Relaxed structures from a DFT study of Nb on Mo's site at the 1/2⟨111⟩ edge dislocation in Mo (Im-3m)

They can include metastable forms and reference structures, such as a clean host or a free molecule. Learned potentials proposed many of the starting structures, and made any amorphous part.

The defect in the dipole's cell (Mo608Nb), relaxed in PBEsol with the first 429 atoms held:
609
Lattice="39.4671 0 0 0.48 30.9928 -2.5555 0 0 7.6665" pbc="T T T"
Mo 0.737 15.525 -1.279
Mo 19.166 15.548 -1.276
Mo 3.352 15.666 -1.283
Mo 16.553 15.688 -1.271
Mo 5.978 15.79 -1.285
Mo 13.926 15.808 -1.269
Mo 8.623 15.868 -1.281
Mo 11.278 15.875 -1.274
Mo 19.305 20.083 -1.265
Mo 3.249 20.169 -1.292
Mo 16.651 20.191 -1.264
Mo 5.921 20.255 -1.288
Mo 8.605 20.305 -1.281
Mo 11.294 20.31 -1.274
Mo 13.979 20.27 -1.267
Mo 3.116 24.606 -1.279
Mo 16.776 24.633 -1.279
Mo 5.853 24.684 -1.278
Mo 8.585 24.732 -1.278
Mo 11.314 24.739 -1.277
Mo 14.043 24.704 -1.277
Mo 19.711 28.874 -1.284
Mo 2.982 28.958 -1.275
Mo 16.897 29.002 -1.282
Mo 5.782 29.067 -1.276
Mo 8.563 29.141 -1.276
Mo 14.105 29.103 -1.283
Mo 11.332 29.156 -1.281
Mo 7.921 9.15 -0.061
Mo 0.536 0.027 -0.001
Mo 17.433 0.123 -0.001
Mo 3.369 0.162 -0.002
Mo 6.193 0.287 -0.003
Mo 14.602 0.259 -0.001
Mo 8.998 0.365 -0.001
Mo 11.792 0.355 -0.001
Mo 26 4.092 0.002
Mo 28.751 4.053 -0.001
Mo 31.499 4.063 -0.003
Mo 34.255 4.121 -0.004
Mo 23.237 4.174 0.003
Mo 37.024 4.211 -0.005
Mo 0.342 4.321 -0.009
Mo 20.457 4.281 0.006
Mo 3.151 4.448 -0.015
Mo 17.654 4.41 0.012
Mo 6.005 4.602 -0.018
Mo 14.806 4.567 0.015
Mo 11.882 4.737 0
Mo 8.942 4.756 -0.001
Mo 26.061 8.509 -0.007
Mo 28.769 8.474 -0.003
Mo 31.477 8.481 0.001
Mo 34.185 8.527 0.005
Mo 23.36 8.578 -0.009
Mo 36.887 8.604 0.007
Mo 20.668 8.673 -0.008
Mo 39.581 8.703 0.005
Mo 2.783 8.817 0
Mo 17.996 8.785 -0.003
Mo 15.368 8.926 0.015
Mo 5.402 8.957 -0.021
Mo 10.372 9.237 0.008
Mo 28.786 12.909 -0.006
Mo 31.459 12.915 0.003
Mo 26.12 12.958 -0.013
Mo 34.122 12.977 0.009
Mo 23.472 13.054 -0.015
Mo 36.768 13.08 0.011
Mo 20.845 13.179 -0.012
Mo 39.395 13.207 0.009
Mo 2.541 13.349 0.006
Mo 18.233 13.32 -0.008
Mo 5.145 13.5 0.004
Mo 15.631 13.474 -0.004
Mo 7.76 13.626 0.002
Mo 13.021 13.609 -0.001
Mo 10.391 13.67 0
Mo 20.969 17.727 0.007
Mo 39.271 17.75 -0.011
Mo 2.426 17.883 -0.013
Mo 18.353 17.864 0.012
Mo 5.066 17.995 -0.012
Mo 15.719 17.981 0.014
Mo 7.724 18.072 -0.007
Mo 10.396 18.096 0.002
Mo 13.065 18.064 0.01
Mo 2.286 22.367 -0.008
Mo 15.813 22.448 0.007
Mo 18.508 22.36 0.006
Mo 4.986 22.452 -0.007
Mo 7.693 22.509 -0.004
Mo 10.401 22.529 0.001
Mo 13.109 22.507 0.004
Mo 2.124 26.756 0.004
Mo 18.688 26.756 -0.007
Mo 4.898 26.854 0.002
Mo 7.657 26.924 0.001
Mo 10.407 26.95 0
Mo 13.156 26.926 -0.003
Mo 15.914 26.857 -0.004
Mo 21.696 30.924 -0.001
Mo 12.836 9.119 0.058
Mo 4.847 6.682 1.25
Mo 7.726 6.818 1.226
Mo 22.242 2.038 1.281
Mo 36.157 2.006 1.274
Mo 38.969 2.127 1.272
Mo 19.421 2.17 1.283
Mo 2.33 2.26 1.269
Mo 16.58 2.319 1.285
Mo 5.179 2.408 1.269
Mo 8.033 2.543 1.271
Mo 13.721 2.477 1.281
Mo 10.875 2.571 1.279
Mo 25.12 6.316 1.276
Mo 27.85 6.268 1.276
Mo 30.578 6.262 1.276
Mo 33.309 6.298 1.277
Mo 22.385 6.396 1.278
Mo 36.044 6.367 1.277
Mo 19.643 6.496 1.283
Mo 38.785 6.46 1.275
Mo 2.066 6.567 1.267
Mo 16.886 6.612 1.296
Mo 14.068 6.742 1.31
Mo 11.056 6.852 1.3
Mo 27.882 10.699 1.27
Mo 30.571 10.69 1.277
Mo 33.258 10.725 1.284
Mo 22.534 10.842 1.262
Mo 25.2 10.752 1.264
Mo 35.934 10.801 1.29
Mo 38.594 10.906 1.29
Mo 1.764 11.03 1.288
Mo 19.887 10.957 1.265
Mo 17.268 11.093 1.27
Mo 4.369 11.178 1.281
Mo 14.681 11.264 1.281
Mo 6.945 11.353 1.271
Mo 12.107 11.42 1.286
Mo 9.524 11.462 1.274
Mo 22.646 15.356 1.27
Mo 38.463 15.43 1.279
Mo 20.036 15.499 1.276
Mo 1.608 15.573 1.275
Mo 17.425 15.642 1.284
Mo 4.225 15.71 1.271
Mo 6.857 15.822 1.271
Mo 14.804 15.772 1.287
Mo 9.509 15.879 1.276
Mo 12.163 15.86 1.284
Mo 1.477 20.097 1.264
Mo 4.138 20.201 1.263
Mo 14.872 20.248 1.29
Mo 17.538 20.157 1.291
Mo 6.814 20.276 1.27
Mo 9.502 20.311 1.276
Mo 12.19 20.302 1.284
Mo 4.029 24.635 1.277
Mo 17.689 24.604 1.276
Mo 6.765 24.704 1.276
Mo 9.495 24.739 1.278
Mo 12.223 24.732 1.278
Mo 14.953 24.684 1.278
Mo 1.106 28.876 1.282
Mo 3.917 28.997 1.28
Mo 17.833 28.961 1.272
Mo 6.712 29.097 1.28
Mo 12.255 29.145 1.275
Mo 15.033 29.074 1.272
Mo 9.486 29.154 1.278
Mo 37.95 4.246 2.55
Mo 1.275 4.361 2.545
Mo 4.096 4.495 2.539
Mo 6.971 4.659 2.537
Mo 26.964 8.493 2.55
Mo 21.564 8.639 2.547
Mo 24.26 8.552 2.547
Mo 6.254 9.014 2.521
Mo 8.748 9.203 2.507
Mo 27.007 12.936 2.544
Mo 24.353 13.019 2.54
Mo 21.718 13.135 2.542
Mo 19.102 13.271 2.546
Mo 0.676 17.796 2.544
Mo 3.303 17.923 2.542
Mo 5.95 18.025 2.544
Mo 3.185 22.398 2.547
Mo 5.887 22.475 2.549
Mo 19.617 26.718 2.547
Mo 1.48 0.072 2.554
Mo 18.378 0.075 2.554
Mo 4.312 0.206 2.554
Mo 15.544 0.216 2.554
Mo 7.13 0.321 2.553
Mo 12.727 0.331 2.556
Mo 9.93 0.373 2.554
Mo 24.16 4.143 2.558
Mo 26.917 4.074 2.557
Mo 29.666 4.051 2.554
Mo 32.417 4.078 2.552
Mo 35.176 4.148 2.552
Mo 21.386 4.243 2.561
Mo 18.592 4.365 2.566
Mo 15.761 4.51 2.57
Mo 12.871 4.684 2.567
Mo 9.923 4.78 2.555
Mo 29.671 8.472 2.554
Mo 32.38 8.492 2.558
Mo 35.087 8.55 2.561
Mo 37.787 8.635 2.562
Mo 1.008 8.739 2.56
Mo 18.882 8.746 2.551
Mo 3.665 8.86 2.552
Mo 16.235 8.876 2.562
Mo 13.665 9.045 2.599
Mo 11.18 9.222 2.593
Mo 29.677 12.905 2.552
Mo 32.348 12.93 2.561
Mo 35.006 13.008 2.566
Mo 37.646 13.12 2.566
Mo 0.801 13.253 2.564
Mo 3.409 13.399 2.561
Mo 16.498 13.422 2.551
Mo 6.015 13.547 2.559
Mo 13.892 13.569 2.553
Mo 8.635 13.652 2.557
Mo 11.269 13.661 2.556
Mo 19.227 17.82 2.566
Mo 16.6 17.945 2.569
Mo 13.952 18.041 2.567
Mo 8.614 18.086 2.55
Mo 11.287 18.092 2.56
Mo 19.405 22.326 2.561
Mo 16.712 22.421 2.562
Mo 8.596 22.52 2.553
Mo 11.304 22.526 2.557
Mo 14.012 22.491 2.56
Mo 3.05 26.791 2.558
Mo 16.837 26.826 2.55
Mo 5.819 26.882 2.557
Mo 8.574 26.938 2.556
Mo 11.323 26.948 2.554
Mo 14.074 26.907 2.552
Mo 39.539 30.976 2.555
Mo 23.177 1.997 3.836
Mo 37.092 2.045 3.829
Mo 20.364 2.124 3.837
Mo 0.443 2.17 3.827
Mo 3.277 2.308 3.824
Mo 17.53 2.267 3.84
Mo 14.674 2.425 3.839
Mo 6.132 2.458 3.825
Mo 8.98 2.568 3.826
Mo 11.822 2.555 3.837
Mo 26.031 6.296 3.831
Mo 28.759 6.262 3.831
Mo 31.488 6.269 3.831
Mo 34.22 6.318 3.832
Mo 23.297 6.366 3.832
Mo 36.957 6.397 3.832
Mo 0.233 6.494 3.828
Mo 20.558 6.461 3.835
Mo 2.987 6.605 3.816
Mo 17.809 6.572 3.845
Mo 5.788 6.724 3.801
Mo 8.73 6.847 3.791
Mo 26.093 10.73 3.821
Mo 28.778 10.691 3.827
Mo 31.467 10.697 3.834
Mo 34.152 10.747 3.842
Mo 23.421 10.809 3.817
Mo 36.823 10.834 3.845
Mo 20.767 10.916 3.819
Mo 39.476 10.945 3.845
Mo 18.138 11.045 3.824
Mo 2.636 11.076 3.842
Mo 5.231 11.236 3.833
Mo 15.54 11.203 3.832
Mo 7.805 11.399 3.826
Mo 12.967 11.376 3.841
Mo 10.387 11.468 3.835
Mo 23.518 15.311 3.824
Mo 36.719 15.337 3.837
Mo 20.905 15.451 3.829
Mo 39.334 15.478 3.833
Mo 2.48 15.62 3.828
Mo 18.296 15.595 3.837
Mo 15.679 15.732 3.841
Mo 5.101 15.752 3.825
Mo 7.739 15.848 3.828
Mo 13.045 15.837 3.841
Mo 10.394 15.881 3.835
Mo 2.362 20.134 3.819
Mo 18.423 20.121 3.846
Mo 5.028 20.23 3.821
Mo 15.762 20.221 3.846
Mo 7.709 20.293 3.827
Mo 10.398 20.313 3.834
Mo 13.085 20.288 3.841
Mo 2.202 24.575 3.833
Mo 18.602 24.572 3.83
Mo 4.942 24.661 3.832
Mo 7.675 24.72 3.832
Mo 10.405 24.741 3.833
Mo 13.133 24.72 3.833
Mo 15.864 24.66 3.832
Mo 2.045 28.918 3.836
Mo 18.771 28.919 3.827
Mo 4.851 29.034 3.835
Mo 15.964 29.04 3.828
Mo 7.638 29.122 3.835
Mo 13.179 29.128 3.829
Mo 10.409 29.159 3.832
Mo 15.018 6.695 3.86
Mo 12.106 6.833 3.881
Mo 19.324 0.027 5.11
Mo 2.425 0.117 5.11
Mo 5.254 0.248 5.109
Mo 16.488 0.17 5.109
Mo 8.065 0.348 5.109
Mo 13.663 0.298 5.111
Mo 10.86 0.369 5.109
Mo 25.081 4.116 5.113
Mo 27.834 4.061 5.111
Mo 30.582 4.054 5.108
Mo 33.335 4.097 5.107
Mo 22.313 4.207 5.115
Mo 36.099 4.179 5.106
Mo 19.526 4.322 5.119
Mo 38.878 4.283 5.103
Mo 2.211 4.403 5.099
Mo 5.047 4.546 5.093
Mo 16.71 4.458 5.126
Mo 13.843 4.626 5.127
Mo 7.948 4.712 5.099
Mo 10.895 4.772 5.108
Mo 25.16 8.528 5.103
Mo 27.866 8.482 5.106
Mo 30.574 8.474 5.11
Mo 33.283 8.508 5.114
Mo 22.462 8.607 5.102
Mo 35.988 8.576 5.117
Mo 19.774 8.708 5.104
Mo 38.685 8.668 5.117
Mo 1.898 8.776 5.114
Mo 17.114 8.829 5.112
Mo 4.54 8.907 5.101
Mo 14.512 8.981 5.139
Mo 7.095 9.082 5.061
Mo 9.574 9.234 5.087
Mo 27.895 12.919 5.101
Mo 30.568 12.907 5.111
Mo 25.235 12.986 5.096
Mo 33.236 12.951 5.118
Mo 35.888 13.042 5.121
Mo 22.594 13.093 5.096
Mo 19.972 13.224 5.099
Mo 38.521 13.163 5.121
Mo 1.672 13.3 5.119
Mo 4.277 13.45 5.115
Mo 17.365 13.37 5.104
Mo 14.762 13.523 5.107
Mo 6.886 13.59 5.114
Mo 12.146 13.64 5.111
Mo 9.513 13.667 5.112
Mo 1.55 17.84 5.099
Mo 20.099 17.774 5.12
Mo 17.478 17.906 5.124
Mo 4.184 17.96 5.098
Mo 14.837 18.013 5.123
Mo 6.836 18.051 5.101
Mo 9.504 18.094 5.109
Mo 12.177 18.081 5.118
Mo 4.085 22.426 5.103
Mo 17.611 22.392 5.118
Mo 6.79 22.494 5.105
Mo 9.499 22.527 5.11
Mo 12.207 22.519 5.113
Mo 14.913 22.471 5.117
Mo 3.974 26.824 5.113
Mo 17.761 26.792 5.105
Mo 6.739 26.905 5.112
Mo 9.491 26.947 5.111
Mo 12.239 26.94 5.108
Mo 14.993 26.884 5.107
Mo 20.75 30.972 5.11
Mo 12.011 9.179 5.168
Mo 6.746 6.771 6.35
Mo 21.304 2.08 6.392
Mo 38.03 2.085 6.383
Mo 1.385 2.214 6.382
Mo 18.477 2.218 6.394
Mo 4.227 2.357 6.38
Mo 15.628 2.372 6.396
Mo 7.084 2.505 6.384
Mo 12.77 2.521 6.391
Mo 9.927 2.575 6.386
Mo 24.209 6.34 6.387
Mo 26.94 6.28 6.386
Mo 29.668 6.26 6.387
Mo 32.398 6.281 6.387
Mo 35.132 6.341 6.387
Mo 21.472 6.427 6.389
Mo 37.871 6.428 6.387
Mo 1.149 6.53 6.381
Mo 18.727 6.533 6.397
Mo 3.913 6.644 6.367
Mo 15.956 6.653 6.412
Mo 13.098 6.794 6.433
Mo 9.837 6.851 6.375
Mo 26.987 10.712 6.378
Mo 29.674 10.688 6.385
Mo 32.363 10.709 6.392
Mo 24.31 10.779 6.374
Mo 35.044 10.772 6.399
Mo 21.649 10.878 6.373
Mo 37.71 10.868 6.401
Mo 0.888 10.987 6.401
Mo 19.011 11 6.377
Mo 3.505 11.125 6.396
Mo 16.403 11.146 6.383
Mo 6.089 11.297 6.385
Mo 13.826 11.325 6.396
Mo 8.665 11.438 6.381
Mo 11.248 11.452 6.396
Mo 21.775 15.403 6.383
Mo 37.592 15.383 6.391
Mo 29.687 19.521 -1.281
Mo 27.106 19.623 -1.289
Mo 32.276 19.591 -1.27
Mo 24.533 19.798 -1.277
Mo 34.843 19.767 -1.281
Mo 37.438 19.927 -1.289
Mo 21.935 19.953 -1.269
Mo 0.596 20.058 -1.292
Mo 27.952 24.176 -1.32
Mo 25.046 24.306 -1.303
Mo 34.291 24.279 -1.25
Mo 22.263 24.426 -1.291
Mo 37.088 24.397 -1.265
Mo 19.514 24.538 -1.282
Mo 39.841 24.508 -1.276
Mo 28.25 28.445 -1.286
Mo 31.096 28.436 -1.271
Mo 33.943 28.545 -1.272
Mo 25.394 28.581 -1.286
Mo 22.541 28.733 -1.287
Mo 36.8 28.697 -1.27
Mo 39.632 28.833 -1.273
Mo 31.35 24.147 -1.218
Mo 28.802 17.334 -0.001
Mo 31.438 17.342 -0.004
Mo 26.178 17.43 -0.001
Mo 34.061 17.451 -0.005
Mo 23.574 17.578 0.003
Mo 36.664 17.603 -0.008
Mo 28.896 21.773 -0.045
Mo 31.329 21.791 0.048
Mo 26.412 21.96 -0.04
Mo 33.821 21.986 0.027
Mo 23.838 22.124 -0.006
Mo 36.41 22.142 0
Mo 21.19 22.253 0.003
Mo 39.066 22.264 -0.007
Mo 30.148 26.221 -0.001
Mo 27.186 26.327 -0.013
Mo 33.109 26.347 0.014
Mo 24.306 26.494 -0.017
Mo 35.98 26.51 0.014
Mo 21.48 26.635 -0.012
Mo 38.8 26.642 0.008
Mo 30.144 30.627 -0.001
Mo 27.345 30.674 -0.001
Mo 32.944 30.683 0
Mo 24.528 30.786 -0.001
Mo 35.763 30.797 0
Mo 38.595 30.931 0
Mo 28.981 24.145 1.226
Mo 25.994 24.263 1.245
Mo 30.587 1.848 1.276
Mo 25.04 1.928 1.28
Mo 27.82 1.856 1.279
Mo 33.362 1.905 1.274
Mo 27.908 15.139 1.269
Mo 30.564 15.118 1.277
Mo 25.267 15.227 1.267
Mo 33.216 15.177 1.283
Mo 35.847 15.292 1.283
Mo 30.55 19.525 1.277
Mo 27.96 19.573 1.265
Mo 33.13 19.645 1.283
Mo 25.393 19.74 1.275
Mo 35.705 19.823 1.271
Mo 22.804 19.906 1.284
Mo 20.185 20.042 1.289
Mo 38.309 19.972 1.265
Mo 32.353 24.187 1.319
Mo 35.232 24.32 1.299
Mo 23.183 24.387 1.26
Mo 38.008 24.436 1.286
Mo 1.289 24.542 1.278
Mo 20.43 24.503 1.271
Mo 29.194 28.432 1.272
Mo 26.349 28.529 1.271
Mo 32.039 28.455 1.284
Mo 34.897 28.596 1.285
Mo 23.489 28.685 1.268
Mo 37.746 28.743 1.284
Mo 20.652 28.829 1.27
Mo 34.929 17.501 2.55
Mo 37.532 17.653 2.547
Mo 29.717 21.707 2.526
Mo 27.251 21.895 2.503
Mo 24.71 22.075 2.539
Mo 0.492 22.3 2.548
Mo 28.178 26.267 2.549
Mo 31.136 26.262 2.544
Mo 25.255 26.442 2.536
Mo 22.418 26.59 2.542
Mo 29.681 17.324 2.553
Mo 27.049 17.388 2.555
Mo 32.315 17.37 2.552
Mo 24.441 17.527 2.557
Mo 21.839 17.679 2.562
Mo 32.158 21.849 2.611
Mo 34.674 22.044 2.57
Mo 22.078 22.213 2.557
Mo 37.291 22.186 2.553
Mo 34.072 26.401 2.57
Mo 36.925 26.556 2.568
Mo 39.733 26.682 2.562
Mo 28.281 30.647 2.554
Mo 31.076 30.635 2.555
Mo 25.469 30.744 2.555
Mo 33.88 30.715 2.556
Mo 36.707 30.842 2.555
Mo 22.64 30.878 2.555
Mo 28.743 1.846 3.834
Mo 25.969 1.897 3.836
Mo 31.51 1.86 3.83
Mo 34.292 1.936 3.83
Mo 28.792 15.123 3.828
Mo 31.449 15.131 3.835
Mo 26.144 15.191 3.822
Mo 34.095 15.211 3.84
Mo 28.82 19.534 3.824
Mo 31.416 19.546 3.838
Mo 26.248 19.679 3.825
Mo 33.986 19.704 3.836
Mo 23.671 19.855 3.837
Mo 36.569 19.878 3.824
Mo 21.062 19.999 3.843
Mo 39.185 20.016 3.82
Nb 30.191 24.103 3.842
Mo 26.951 24.217 3.789
Mo 24.114 24.347 3.809
Mo 21.345 24.465 3.824
Mo 38.926 24.473 3.838
Mo 30.145 28.43 3.834
Mo 27.297 28.485 3.826
Mo 32.992 28.498 3.839
Mo 24.442 28.632 3.824
Mo 35.848 28.646 3.84
Mo 21.595 28.782 3.825
Mo 38.69 28.789 3.839
Mo 33.342 24.234 3.871
Mo 36.16 24.359 3.852
Mo 30.56 17.327 5.109
Mo 27.925 17.357 5.11
Mo 33.19 17.406 5.107
Mo 25.309 17.477 5.112
Mo 22.707 17.629 5.116
Mo 35.797 17.552 5.105
Mo 38.401 17.702 5.101
Mo 30.499 21.711 5.147
Mo 28.066 21.828 5.051
Mo 25.563 22.021 5.086
Mo 35.532 22.094 5.119
Mo 22.96 22.17 5.109
Mo 38.175 22.226 5.105
Mo 1.389 22.334 5.103
Mo 20.299 22.29 5.116
Mo 29.163 26.256 5.125
Mo 32.125 26.284 5.121
Mo 26.22 26.381 5.094
Mo 23.359 26.544 5.095
Mo 35.033 26.461 5.128
Mo 37.864 26.6 5.121
Mo 1.196 26.72 5.116
Mo 20.547 26.677 5.101
Mo 29.213 30.632 5.11
Mo 26.41 30.704 5.109
Mo 32.008 30.653 5.111
Mo 23.584 30.832 5.11
Mo 34.822 30.755 5.111
Mo 37.65 30.886 5.11
Mo 32.972 21.927 5.152
Mo 29.665 1.842 6.388
Mo 26.895 1.874 6.391
Mo 32.436 1.88 6.385
Mo 24.11 1.961 6.391
Mo 35.223 1.968 6.386
Mo 29.678 15.115 6.385
Mo 27.025 15.161 6.379
Mo 32.334 15.151 6.393
Mo 34.973 15.249 6.395
Mo 24.392 15.267 6.379
